Relaxed surfaces of V5W4S (Cmcm)

Miller indices refer to the conventional cell with roughly a = 3.1 Å, b = 9.7 Å, c = 18.8 Å. A slab's termination, or an adsorbate's site, needn't be the most stable one. Unless it was free, the lattice is the bulk crystal's, which may come from another functional.

A (001) slab (2 S, 10 V and 8 W atoms), relaxed in r2SCAN with the first 9 atoms held:
20
Lattice="3.1359 0 0 1.5679 4.8515 0 0 0 32.1236" pbc="T T F"
W 3.136 0.496 12.241
V 1.568 2.384 13.178
V 3.136 4.335 14.081
V 3.136 1.36 15.401
S 1.568 3.197 15.401
V 3.136 4.335 16.722
V 1.568 2.384 17.625
W 3.136 0.496 18.562
W 3.136 3.391 19.574
V 1.568 0.581 7.492
V 3.136 2.375 8.269
W 1.568 4.363 9.185
W 1.568 1.465 10.235
W 3.136 3.4 11.241
W 1.568 1.455 20.594
W 1.568 4.361 21.574
V 3.136 2.444 22.555
V 1.568 0.445 23.504
V 1.568 3.376 24.325
S 3.136 1.616 24.886

A (115) slab (10 S, 50 V and 40 W atoms), relaxed in r2SCAN:
100
Lattice="5.0985 0 0 -0.2767 23.9258 0 0 0 26.1711" pbc="T T F"
S 3.006 2.015 7.308
V 4.285 3.94 7.559
W 0.529 6.114 7.76
W 1.889 8.409 8.094
V 3.013 23.716 8.25
V 0.515 22.439 8.349
V 0.291 1.699 8.413
V 3.36 10.564 8.418
W 3.373 21.216 8.367
W 3.784 18.607 8.546
W 1.015 19.944 8.451
V 1.826 3.97 8.618
W 1.437 17.322 8.599
V 4.238 16.027 8.725
W 3.229 6.236 8.917
V 1.942 14.838 8.853
S 2.343 12.592 8.988
V 4.737 13.271 9.014
W 4.58 8.534 9.231
V 0.888 10.706 9.423
S 1.588 0.261 9.735
V 3.207 1.979 9.691
W 4.625 4.184 9.954
W 0.894 6.472 10.261
V 1.925 21.992 10.415
V 2.303 8.721 10.487
V 4.186 23.484 10.451
V 4.669 20.73 10.557
W 2.397 19.439 10.701
V 3.671 11.176 10.835
W 2.844 16.774 10.83
W 0.059 18.118 10.77
V 3.29 14.076 10.916
W 0.499 15.445 10.864
V 0.833 2.133 10.957
V 0.934 12.817 11.028
W 2.267 4.394 11.262
W 3.646 6.725 11.588
S 1.556 10.658 11.658
V -0.014 8.907 11.79
V 2.193 0.118 12.037
S 0.357 22.3 12.136
W 3.651 2.301 12.259
W 5.041 4.64 12.604
V 0.964 20.132 12.803
V 1.374 6.898 12.888
V 3.724 18.88 12.926
V 3.223 21.726 12.873
W 1.45 17.578 13.041
W 4.613 13.527 13.13
W 1.867 14.87 13.092
W 4.195 16.235 13.079
V 2.338 12.225 13.245
V 4.966 0.282 13.283
V 2.839 9.379 13.298
V 0.001 10.973 13.368
W 1.298 2.54 13.567
W 2.688 4.878 13.912
S 0.607 8.805 14.035
V 4.147 7.062 14.134
V 0.979 22.198 14.381
S 4.507 20.448 14.513
W 2.693 0.455 14.584
W 4.073 2.785 14.909
V 0.03 18.288 15.143
V 0.408 5.046 15.215
W 3.219 14.331 15.342
W 0.465 15.661 15.308
V 2.773 17.03 15.255
V 2.392 19.93 15.336
W 0.905 12.988 15.401
W 3.666 11.666 15.471
V 1.394 10.376 15.615
V 1.877 7.622 15.72
V 3.76 22.384 15.684
V 4.138 9.114 15.756
W 0.347 0.708 15.91
W 1.714 2.995 16.217
S 4.752 6.918 16.437
V 3.133 5.201 16.48
V 0.076 20.4 16.748
W 1.482 22.571 16.94
V 1.326 17.835 17.157
S 3.72 18.513 17.183
W 3.111 0.943 17.254
V 4.121 16.268 17.318
V 1.825 15.079 17.447
V 4.513 3.209 17.554
W 2.279 12.499 17.625
W 4.626 13.784 17.572
W -0.051 11.162 17.72
V 0.95 5.481 17.758
V 0.45 8.666 17.822
W 2.69 9.889 17.804
V 2.703 20.541 17.754
V 3.05 7.389 17.921
W 4.174 22.697 18.077
W 0.712 1.065 18.411
V 2.055 3.239 18.612
S 3.334 5.164 18.863

A (130) slab (10 S, 50 V and 40 W atoms), relaxed in r2SCAN:
100
Lattice="6.7574 0 0 0 18.7044 0 0 0 25.9446" pbc="T T F"
S 1.304 14.028 7.271
V 6.058 12.671 7.884
V 6.058 15.385 7.884
V 3.661 14.028 7.994
V 1.793 11.805 8.068
V 1.793 16.252 8.068
W 4.188 10.825 8.204
W 4.188 17.232 8.204
W 6.66 9.869 8.41
W 6.66 18.188 8.41
W 2.395 0.484 8.612
W 2.395 8.868 8.612
W 4.886 1.524 8.831
W 4.886 7.828 8.831
V 0.597 2.361 9.07
S 1.111 4.676 9.065
V 0.597 6.991 9.07
V 3.148 3.385 9.344
V 3.148 5.967 9.344
V 5.458 4.676 9.527
S 5.751 14.028 9.683
V 1.365 14.028 9.765
V 3.865 12.673 10.004
V 3.865 15.383 10.004
V 6.344 11.787 10.196
V 6.344 16.269 10.196
W 2.016 10.85 10.386
W 2.016 17.206 10.386
W 4.514 9.824 10.599
W 4.514 18.233 10.599
W 0.234 0.508 10.815
W 0.234 8.844 10.815
W 2.749 1.528 11.05
W 2.749 7.824 11.05
V 5.202 2.466 11.221
V 5.202 6.886 11.221
V 0.956 3.381 11.42
V 0.956 5.972 11.42
V 3.38 4.676 11.7
S 5.827 4.676 11.82
S 3.553 14.028 11.89
V 5.963 14.028 12.024
V 1.655 12.702 12.231
V 1.655 15.355 12.231
V 4.147 11.799 12.461
V 4.147 16.257 12.461
W 6.593 10.874 12.644
W 6.593 17.183 12.644
W 2.341 9.853 12.862
W 2.341 18.203 12.862
W 4.834 0.501 13.083
W 4.834 8.851 13.083
W 0.582 1.521 13.3
W 0.582 7.831 13.3
V 3.028 2.447 13.483
V 3.028 6.905 13.483
V 5.52 3.349 13.714
V 5.52 6.003 13.714
V 1.212 4.676 13.921
S 3.622 4.676 14.055
S 1.348 14.028 14.124
V 3.795 14.028 14.245
V 6.219 12.733 14.525
V 6.219 15.324 14.525
V 1.973 11.818 14.724
V 1.973 16.238 14.724
W 4.426 10.88 14.894
W 4.426 17.176 14.894
W 0.183 9.861 15.13
W 0.183 18.196 15.13
W 2.661 0.471 15.345
W 2.661 8.881 15.345
W 5.159 1.498 15.559
W 5.159 7.854 15.559
V 0.831 2.435 15.748
V 0.831 6.917 15.748
V 3.31 3.321 15.941
V 3.31 6.031 15.941
V 5.81 4.676 16.179
S 1.424 4.676 16.262
V 1.717 14.028 16.417
V 4.027 12.737 16.601
V 4.027 15.32 16.601
V 6.578 11.713 16.874
S 6.064 14.028 16.879
V 6.578 16.343 16.874
W 2.289 10.876 17.113
W 2.289 17.181 17.113
W 4.78 9.837 17.333
W 4.78 18.22 17.333
W 0.515 0.517 17.534
W 0.515 8.835 17.534
W 2.987 1.473 17.741
W 2.987 7.879 17.741
V 5.382 2.453 17.877
V 5.382 6.899 17.877
V 3.514 4.676 17.95
V 1.117 3.319 18.061
V 1.117 6.033 18.061
S 5.871 4.676 18.673

A (111) slab (8 S, 40 V and 32 W atoms), relaxed in r2SCAN:
80
Lattice="5.0985 0 0 0.9644 18.9409 0 0 0 26.3507" pbc="T T F"
W 3.604 10.25 7.564
S 0.266 3.98 7.736
W 5.943 17.689 7.844
V 2.887 13.377 8.129
S 5.576 13.307 8.247
V 3.432 5.28 8.281
W 2.295 8.147 8.361
V 0.526 1.641 8.529
V 1.472 11.046 8.503
W 3.641 16.596 8.464
V 2.365 3.413 8.603
W 3.53 0.557 9.143
V 0.978 5.891 9.124
V 1.333 15.506 9.085
W 5.049 8.945 9.25
V 4.129 11.746 9.413
V 4.119 14.448 9.844
W 2.176 18.353 9.86
V 4.588 3.54 10.006
W 3.693 6.779 10.159
W 2.676 9.781 10.354
V 1.747 12.992 10.448
V 2.16 2.122 10.628
W 4.975 17.214 10.612
V 2.264 4.746 10.948
W 1.305 7.597 11.195
W 2.639 16.067 11.303
V 4.897 1.147 11.362
V 5.497 10.581 11.366
S 4.73 12.84 11.434
S 0.708 3.285 11.963
W 2.664 0.061 12.124
V 5.008 5.508 12.053
V 5.49 15.001 12.066
W 4.078 8.492 12.235
V 3.164 11.36 12.365
V 3.162 13.96 12.76
W 1.293 17.872 12.813
V 3.531 3.125 12.893
W 2.7 6.297 13.079
W 1.711 9.353 13.272
V 0.88 12.526 13.458
W 4.083 16.719 13.537
V 1.249 1.69 13.59
V 1.247 4.29 13.986
W 5.432 7.158 14.116
W 1.747 15.589 14.227
V 4.02 0.649 14.285
V 4.501 10.142 14.298
S 3.703 12.365 14.388
S 4.779 2.81 14.916
V 4.013 5.069 14.985
V 4.612 14.503 14.989
W 2.736 18.525 15.048
W 3.106 8.054 15.155
V 2.147 10.904 15.402
V 2.251 13.528 15.722
W 5.499 17.377 15.739
V 2.664 2.659 15.903
W 1.735 5.869 15.997
W 0.718 8.871 16.192
V 4.922 12.11 16.345
V 0.292 1.202 16.507
W 3.2 16.238 16.49
V 0.282 3.904 16.938
W 4.46 6.705 17.101
V 3.433 9.76 17.227
W 0.881 15.094 17.208
V 3.078 0.144 17.266
V 2.046 12.237 17.748
V 2.939 4.604 17.847
V 3.885 14.009 17.821
W 1.734 17.996 17.886
W 2.116 7.503 17.99
S 3.933 2.344 18.103
V 0.979 10.37 18.069
V 1.524 2.274 18.221
W 4.531 16.903 18.506
S 4.145 11.67 18.615
W 0.807 5.4 18.787

A (021) slab (6 S, 30 V and 24 W atoms), relaxed in r2SCAN:
60
Lattice="3.1359 0 0 1.5679 19.3233 0 0 0 28.1432" pbc="T T F"
S 1.568 6.105 7.695
V 1.568 16.828 7.699
V 1.568 8.377 7.936
W 1.568 11.707 7.939
V 1.568 14.966 8.096
W 3.136 19.018 8.059
W 3.136 1.88 8.333
V 1.568 4.058 8.748
W 3.136 9.983 9.189
V 3.136 6.783 9.385
W 3.136 13.182 9.401
V 3.136 16.381 9.802
V 1.568 18.697 10.02
W 1.568 1.536 10.432
V 1.568 8.457 10.725
W 3.136 3.746 10.799
W 1.568 11.433 10.881
V 1.568 14.509 11.097
V 1.568 5.791 11.39
S 1.568 16.855 11.537
S 3.136 7.378 12.065
V 3.136 18.417 12.184
V 3.136 9.767 12.317
W 3.136 12.857 12.515
W 3.136 1.113 12.614
V 3.136 15.813 12.863
W 1.568 3.276 12.997
V 3.136 5.418 13.45
V 1.568 7.859 13.848
W 1.568 11.145 13.922
W 1.568 14.269 14.221
V 1.568 17.554 14.296
V 1.568 0.672 14.693
W 3.136 2.815 15.146
V 3.136 9.6 15.28
W 1.568 4.977 15.529
W 3.136 12.557 15.629
V 3.136 15.647 15.826
V 3.136 6.996 15.959
S 3.136 18.035 16.078
S 1.568 8.558 16.606
V 3.136 0.299 16.753
V 1.568 10.905 17.046
W 1.568 2.344 17.344
W 1.568 13.981 17.263
V 1.568 16.956 17.418
W 3.136 4.554 17.711
V 1.568 6.717 18.124
V 3.136 9.032 18.341
W 3.136 12.231 18.742
V 3.136 18.631 18.759
W 3.136 15.43 18.954
V 3.136 2.032 19.395
W 1.568 4.21 19.81
V 1.568 10.448 20.047
W 3.136 6.395 20.084
W 1.568 13.706 20.204
V 1.568 17.037 20.207
V 1.568 8.585 20.445
S 1.568 19.308 20.449

A (132) slab (10 S, 50 V and 40 W atoms), relaxed in r2SCAN:
100
Lattice="6.7574 0 0 -2.3917 19.2387 0 0 0 25.6816" pbc="T T F"
V 1.81 15.451 7.62
W 4.138 16.372 7.931
S 5.601 3.389 8.067
V 0.889 2.178 8.24
S -0.896 12.8 8.348
W -0.041 17.245 8.338
V 3.205 3.577 8.542
V 0.934 4.618 8.533
V 5.146 5.669 8.493
W 2.704 6.527 8.47
W 0.208 7.567 8.493
W 4.482 8.59 8.522
W 1.994 9.549 8.528
V -0.399 10.504 8.624
V 3.829 11.402 8.603
W 2.404 18.156 8.731
V 1.49 12.81 8.991
V 3.893 14.035 9.14
W -1.846 19.056 9.163
V -0.398 14.866 9.504
V 2.925 0.704 9.558
V 5.503 1.539 9.833
W 2.024 15.759 9.984
W 4.506 16.679 10.418
V 1.222 2.67 10.519
S 3.648 2.686 10.639
V 5.549 4.029 10.562
V 3.021 4.999 10.588
W 0.563 5.954 10.631
W 4.81 7.007 10.632
W 2.329 8.02 10.651
W -0.171 9.053 10.675
V 4.147 10.013 10.701
V 1.665 10.926 10.685
S 3.569 12.326 10.669
V -0.821 12.255 10.788
W 0.238 17.61 10.865
V 1.683 13.528 11.324
W 2.738 18.54 11.327
V 0.819 0.151 11.724
V 4.16 14.353 11.741
W -0.16 15.216 12.123
V 3.345 0.964 12.199
W 2.346 16.144 12.62
V 5.794 2.207 12.704
S 1.442 2.172 12.84
V 3.356 3.529 12.796
V 0.847 4.475 12.796
W 5.161 5.424 12.805
W 2.651 6.461 12.83
S 1.367 11.797 12.842
W 0.158 7.508 12.851
W 4.406 8.545 12.877
V 1.962 9.494 12.885
V -0.547 10.44 12.886
V 3.772 11.762 12.978
W -1.929 17.064 13.061
V -0.536 13.005 13.483
W 0.578 17.992 13.559
V 3.015 18.856 13.941
V 1.99 13.819 13.958
V 1.126 0.442 14.357
W 4.437 14.668 14.354
W 0.179 15.598 14.816
V 3.63 1.715 14.893
S 5.997 1.644 15.013
V 1.144 3.043 14.997
V 5.42 3.956 14.981
W 2.98 4.916 15.006
W 0.481 5.949 15.031
W 4.757 6.963 15.05
S -0.838 11.283 15.043
W 2.247 8.016 15.051
V -0.211 8.971 15.094
V 4.018 9.941 15.12
V 1.587 11.299 15.162
W 2.669 16.529 15.264
W -1.607 17.449 15.697
V 4.064 12.431 15.848
V -0.116 13.265 16.123
V 0.816 18.342 16.178
W 2.264 14.152 16.519
V 3.282 19.173 16.541
V 1.319 1.16 16.691
W 4.771 15.052 16.951
V 5.737 2.567 17.079
V 3.209 3.465 17.058
V 1.875 9.352 17.149
V -0.396 10.393 17.14
W 0.815 4.42 17.154
W 5.085 5.38 17.16
W 2.601 6.402 17.189
W 0.105 7.442 17.211
V 4.421 8.301 17.189
S 3.706 1.169 17.334
W 0.458 15.963 17.344
V 1.92 11.791 17.441
S 3.966 10.58 17.615
W 3.037 16.836 17.751
V -1.393 17.757 18.061

A (023) slab (6 S, 30 V and 24 W atoms), relaxed in r2SCAN:
60
Lattice="3.1359 0 0 1.5679 23.6999 0 0 0 27.3341" pbc="T T F"
V 1.568 21.546 7.547
V 3.136 23.342 8.269
V 3.136 9.054 8.524
W 1.568 18.668 8.451
W 1.568 7.113 8.853
S 3.136 1.186 9.202
W 3.136 20.655 9.308
W 3.136 5.039 9.413
V 1.568 15.884 9.663
V 1.568 2.921 9.765
S 1.568 13.575 9.884
V 3.136 11.83 10.137
V 1.568 22.636 10.215
W 3.136 17.746 10.322
W 1.568 9.694 10.46
W 3.136 7.543 11.023
V 1.568 0.981 11.144
W 1.568 19.739 11.338
V 1.568 5.429 11.381
V 3.136 14.688 11.418
V 3.136 3.131 11.951
V 1.568 12.346 12.071
V 1.568 16.898 12.236
W 3.136 21.772 12.211
W 3.136 10.179 12.608
W 3.136 0.094 13.104
W 1.568 8.033 13.19
V 3.136 18.877 13.287
S 1.568 4.241 13.391
V 3.136 5.978 13.567
V 1.568 14.878 13.767
S 3.136 16.615 13.943
V 1.568 1.979 14.047
W 3.136 12.822 14.144
W 1.568 20.761 14.23
W 1.568 10.676 14.726
V 3.136 3.958 15.098
W 3.136 22.783 15.124
V 3.136 8.51 15.263
V 1.568 17.725 15.384
V 1.568 6.167 15.916
W 3.136 1.116 15.996
V 3.136 15.427 15.953
V 3.136 19.875 16.19
W 1.568 13.313 16.311
W 3.136 11.162 16.874
W 1.568 3.109 17.012
V 1.568 21.919 17.12
V 1.568 9.025 17.197
S 3.136 7.28 17.45
V 3.136 17.934 17.569
V 3.136 4.971 17.671
W 1.568 15.816 17.921
W 1.568 0.2 18.026
S 1.568 19.67 18.133
W 3.136 13.742 18.481
V 1.568 11.802 18.81
W 3.136 2.188 18.883
V 3.136 21.214 19.065
V 1.568 23.009 19.787

A (131) slab (10 S, 50 V and 40 W atoms), relaxed in r2SCAN with the first 34 atoms held:
100
Lattice="6.7574 0 0 2.1829 18.8394 0 0 0 25.5607" pbc="T T F"
W 4.218 16.838 10.792
W 6.714 17.815 11.148
W 2.435 18.788 11.485
W 2.748 0.925 11.841
S 5.763 13.521 11.901
V 5.195 1.833 12.14
V 3.854 12.17 12.074
V 8.173 13.503 12.053
V 6.346 11.246 12.197
W 2.035 10.293 12.272
W 4.532 9.26 12.386
V 3.854 14.792 12.39
V 0.929 2.702 12.478
W 7.009 8.235 12.482
W 2.748 7.201 12.596
V 5.195 6.248 12.671
V 6.346 15.661 12.729
V 3.368 3.991 12.815
V 0.929 5.324 12.794
S 5.778 3.973 12.967
W 2.035 16.569 13.028
W 4.532 17.546 13.383
W 7.009 18.519 13.72
W 0.565 0.656 14.076
S 3.58 13.252 14.136
V 1.671 11.901 14.31
V 5.99 13.234 14.288
V 3.012 1.564 14.375
V 4.163 10.977 14.432
W 6.61 10.024 14.507
W 2.349 8.991 14.621
V 8.428 14.523 14.625
V 5.504 2.433 14.713
W 4.826 7.965 14.718
S 3.477 14.068 7.301
S 3.305 4.719 7.46
W 0.364 1.675 7.686
V 3.982 11.772 7.841
V 1.477 12.653 7.757
W 6.371 10.787 7.86
V 2.698 2.467 7.975
W 4.582 8.796 8.043
W 2.089 9.812 7.961
V 5.834 13.97 8.019
W 7.089 7.762 8.149
V 8.264 15.339 8.086
V 5.241 3.514 8.334
V 5.317 5.89 8.35
V 2.771 6.872 8.261
V 3.994 16.188 8.365
V 1.021 4.503 8.504
W 6.412 17.145 8.635
W 2.118 18.095 8.917
W 2.397 0.191 9.219
W 4.905 1.21 9.536
S 7.945 13.79 9.709
V 3.555 13.769 9.776
V 0.598 2.15 9.943
V 6.054 12.411 9.865
W 4.208 10.544 10.035
V 1.777 11.504 9.952
W 6.699 9.51 10.131
W 2.423 8.507 10.236
V 6.054 15.088 10.178
V 3.103 2.941 10.287
W 4.933 7.456 10.34
V 7.396 6.525 10.408
V 3.164 5.6 10.523
V 8.552 15.942 10.488
V 5.575 4.257 10.609
S 1.291 4.275 10.774
W 7.328 6.948 14.833
V 3 5.99 14.914
V 5.481 5.092 15.01
V 4.187 15.388 14.992
V 1.231 3.724 15.094
S 3.597 3.709 15.172
W 6.637 16.296 15.257
W 2.387 17.277 15.597
W 4.868 18.271 16.035
W 5.158 0.364 16.318
V 6.211 11.653 16.434
V 3.912 12.922 16.398
V 0.807 1.302 16.559
V 2.017 10.612 16.563
W 4.46 9.756 16.705
V 6.227 14.195 16.7
V 3.255 2.176 16.814
W 6.95 8.703 16.812
V 5.674 3.509 16.867
W 2.683 7.691 16.904
S 1.499 12.887 16.874
V 0.792 5.738 17.031
W 5.15 6.721 17.003
V 3.294 4.858 17.122
V 2.007 15.185 17.07
W 4.484 15.969 17.404
S 1.282 3.451 17.57
W 7.017 16.922 17.696
W 2.75 17.855 17.964

A (011) slab (6 S, 30 V and 24 W atoms), relaxed in r2SCAN:
60
Lattice="3.1359 0 0 0 21.0713 0 0 0 27.1453" pbc="T T F"
W 0 15.728 7.477
S 1.568 1.785 7.634
W 0 7.772 8.204
W 1.568 5.63 8.327
V 1.568 10.016 8.27
V 1.568 20.614 8.299
V 0 3.491 8.375
V 0 12.232 8.433
W 1.568 17.456 8.536
V 1.568 14.582 9.02
V 0 1.244 9.43
W 0 19.29 9.801
W 0 9.973 10.309
V 0 5.613 10.394
W 1.568 7.771 10.375
V 1.568 12.126 10.353
V 0 16.218 10.356
V 1.568 3.272 10.554
S 0 13.834 10.661
W 1.568 0.021 11.185
W 1.568 17.912 11.597
S 0 4.046 12.199
V 1.568 14.654 12.279
V 0 1.695 12.465
W 1.568 10.038 12.495
V 0 12.24 12.476
V 1.568 5.723 12.596
W 0 7.807 12.595
W 0 19.701 12.906
V 0 16.738 13.348
V 1.568 3.368 13.798
W 1.568 0.405 14.239
W 1.568 12.299 14.55
V 0 14.383 14.549
V 1.568 7.866 14.669
W 0 10.068 14.65
V 1.568 18.411 14.68
V 0 5.452 14.867
S 1.568 16.06 14.946
W 0 2.194 15.548
W 0 20.085 15.96
S 1.568 6.272 16.485
V 0 16.834 16.591
V 1.568 3.888 16.79
V 0 7.981 16.792
W 1.568 10.133 16.837
W 0 12.335 16.77
V 1.568 14.493 16.751
W 1.568 0.816 17.345
V 1.568 18.862 17.715
V 0 5.524 18.125
W 0 2.65 18.61
V 1.568 7.874 18.712
W 0 14.476 18.818
V 1.568 16.615 18.77
V 0 20.563 18.846
V 0 10.091 18.875
W 1.568 12.334 18.941
S 0 18.321 19.512
W 1.568 4.379 19.668

A (001) slab (4 S, 20 V and 16 W atoms), relaxed in r2SCAN:
40
Lattice="3.1359 0 0 0 9.7029 0 0 0 33.4444" pbc="T T F"
S 1.568 3.081 7.297
V 0 1.346 7.87
V 0 4.287 8.678
V 1.568 9.227 8.7
V 1.568 2.385 9.634
V 0 7.334 9.578
W 1.568 5.372 10.464
W 0 0.484 10.58
W 0 3.412 11.537
W 1.568 8.237 11.545
W 0 6.308 12.536
W 1.568 1.465 12.586
W 1.568 4.365 13.546
W 0 9.201 13.58
V 0 2.47 14.492
V 1.568 7.317 14.5
V 1.568 0.511 15.417
V 0 5.374 15.389
S 0 1.657 16.723
V 1.568 3.495 16.721
S 1.568 6.508 16.722
V 0 8.347 16.723
V 0 5.363 18.028
V 1.568 0.523 18.056
V 0 2.466 18.945
V 1.568 7.322 18.952
W 1.568 4.349 19.864
W 0 9.217 19.899
W 1.568 1.456 20.908
W 0 6.317 20.858
W 0 3.385 21.899
W 1.568 8.263 21.907
W 1.568 5.336 22.864
W 0 0.52 22.98
V 0 7.237 23.81
V 1.568 2.482 23.866
V 0 4.376 24.745
V 1.568 9.139 24.766
V 1.568 6.197 25.574
S 0 7.932 26.148

A (131) slab (10 S, 50 V and 40 W atoms), relaxed in r2SCAN:
100
Lattice="6.7574 0 0 2.1829 18.8394 0 0 0 25.5793" pbc="T T F"
W 2.364 0.369 7.632
S 8.072 13.793 7.651
W 4.847 1.313 7.912
V 6.059 12.391 8.109
V 0.596 2.15 8.239
S 1.106 4.437 8.236
W 4.186 10.529 8.217
V 1.803 11.507 8.195
W 6.66 9.559 8.313
W 2.398 8.547 8.398
V 3.677 13.723 8.364
V 6.086 15.057 8.415
W 4.887 7.502 8.494
V 3.084 3.082 8.622
V 7.334 6.664 8.62
V 3.154 5.618 8.736
V 8.542 15.919 8.704
V 5.477 4.335 8.848
W 4.216 16.874 8.94
W 6.671 17.817 9.234
W 2.387 18.737 9.491
W 2.716 0.954 10.006
S 5.755 13.526 10.053
V 8.127 13.492 10.126
V 5.172 1.852 10.239
V 3.867 12.142 10.217
V 6.345 11.243 10.319
W 2.017 10.281 10.395
W 4.512 9.247 10.492
V 3.858 14.821 10.527
V 0.903 2.7 10.599
W 6.991 8.25 10.593
W 2.749 7.197 10.696
V 5.207 6.254 10.76
V 6.358 15.662 10.838
V 0.967 5.321 10.851
V 3.382 3.959 10.992
S 5.825 3.986 11.11
W 2.014 16.573 11.134
W 4.514 17.554 11.49
W 7.006 18.512 11.83
W 0.555 0.651 12.188
S 3.561 13.255 12.249
V 1.662 11.897 12.434
V 5.976 13.234 12.38
V 3.013 1.555 12.522
V 4.145 10.971 12.563
W 2.342 8.996 12.741
W 6.59 10.033 12.65
V 8.421 14.525 12.737
V 5.512 2.431 12.842
W 4.833 7.96 12.838
W 7.342 6.923 12.929
V 3.03 5.985 13.016
V 5.513 5.059 13.145
V 4.162 15.401 13.057
V 1.199 3.722 13.199
S 3.614 3.701 13.331
W 6.62 16.305 13.392
W 2.352 17.283 13.749
W 4.844 18.242 14.089
W 5.161 0.383 14.446
S 8.108 12.97 14.47
V 3.793 12.997 14.587
V 0.817 1.294 14.742
V 6.208 11.635 14.728
V 1.968 10.702 14.819
W 4.426 9.759 14.883
W 6.941 8.706 14.986
V 6.272 14.256 14.98
V 3.318 2.135 15.052
W 2.663 7.709 15.087
W 5.158 6.675 15.185
V 0.83 5.713 15.26
V 2.003 15.104 15.34
V 3.308 4.814 15.363
S 1.42 3.43 15.526
V 5.805 3.464 15.453
W 4.459 16.002 15.573
W 6.971 17.059 16.089
W 2.686 17.978 16.345
W 2.959 0.082 16.639
V 1.698 12.622 16.731
V 4.021 11.338 16.844
V 5.39 1.037 16.876
V 6.599 10.292 16.959
V 4.091 13.874 16.957
W 2.288 9.454 17.085
V 1.089 1.899 17.164
V 3.498 3.234 17.215
W 4.777 8.409 17.181
W 7.272 7.397 17.266
S 6.069 12.519 17.344
V 6.579 14.806 17.34
V 5.372 5.449 17.385
W 2.989 6.427 17.362
V 1.116 4.565 17.47
W 2.328 15.643 17.668
S 5.86 3.163 17.928
W 4.811 16.587 17.947

A (012) slab (8 S, 40 V and 32 W atoms), relaxed in r2SCAN:
80
Lattice="3.1359 0 0 0 26.9526 0 0 0 28.3146" pbc="T T F"
V 0 17.187 7.543
V 1.568 24.177 7.816
V 0 5.97 8.179
W 1.568 15.292 8.15
W 0 25.998 8.154
S 1.568 21.932 8.42
V 1.568 7.832 8.691
W 1.568 1.094 8.808
V 0 20.216 8.833
W 0 13.311 9.004
W 0 3.169 9.351
S 0 9.493 9.391
W 1.568 18.1 9.366
V 1.568 11.271 9.708
V 0 23.299 9.865
W 1.568 5.297 10.035
W 0 16.025 10.21
V 1.568 25.506 10.227
V 0 7.395 10.689
V 1.568 20.934 10.686
V 0 0.533 10.856
V 1.568 13.962 10.912
V 1.568 9.533 11.342
W 0 18.843 11.45
W 1.568 2.534 11.47
V 0 11.804 11.837
S 0 25.369 11.949
V 1.568 23.639 12.072
W 0 4.659 12.155
W 1.568 16.778 12.266
W 0 21.634 12.707
W 1.568 6.784 12.776
V 0 14.802 12.934
S 1.568 13.088 13.121
V 1.568 26.674 13.199
W 0 8.916 13.405
V 0 2.005 13.483
W 1.568 19.567 13.511
V 1.568 10.917 14.087
V 0 24.41 14.094
V 1.568 4.047 14.227
V 0 17.507 14.22
V 0 12.959 14.832
W 1.568 22.349 14.804
W 0 6.048 14.91
V 1.568 15.243 15.115
S 1.568 1.876 15.193
V 0 0.162 15.381
W 1.568 8.18 15.539
W 0 20.283 15.608
W 1.568 25.139 16.048
W 0 10.306 16.16
V 1.568 18.277 16.242
S 0 16.548 16.366
V 0 3.16 16.477
W 1.568 12.43 16.845
W 0 23.074 16.865
V 1.568 5.431 16.972
V 1.568 1.002 17.403
V 0 14.432 17.459
V 0 7.569 17.625
V 1.568 20.983 17.629
V 1.568 16.411 18.088
W 0 25.892 18.105
W 1.568 9.667 18.28
V 0 18.617 18.449
V 1.568 3.693 18.607
S 0 5.471 18.924
W 1.568 23.817 18.948
W 0 11.795 18.964
W 0 1.653 19.31
W 1.568 13.87 19.507
V 0 21.7 19.482
V 1.568 7.132 19.624
S 1.568 19.985 19.895
V 0 8.994 20.135
W 0 15.919 20.161
W 1.568 26.625 20.164
V 1.568 17.74 20.499
V 0 24.73 20.771
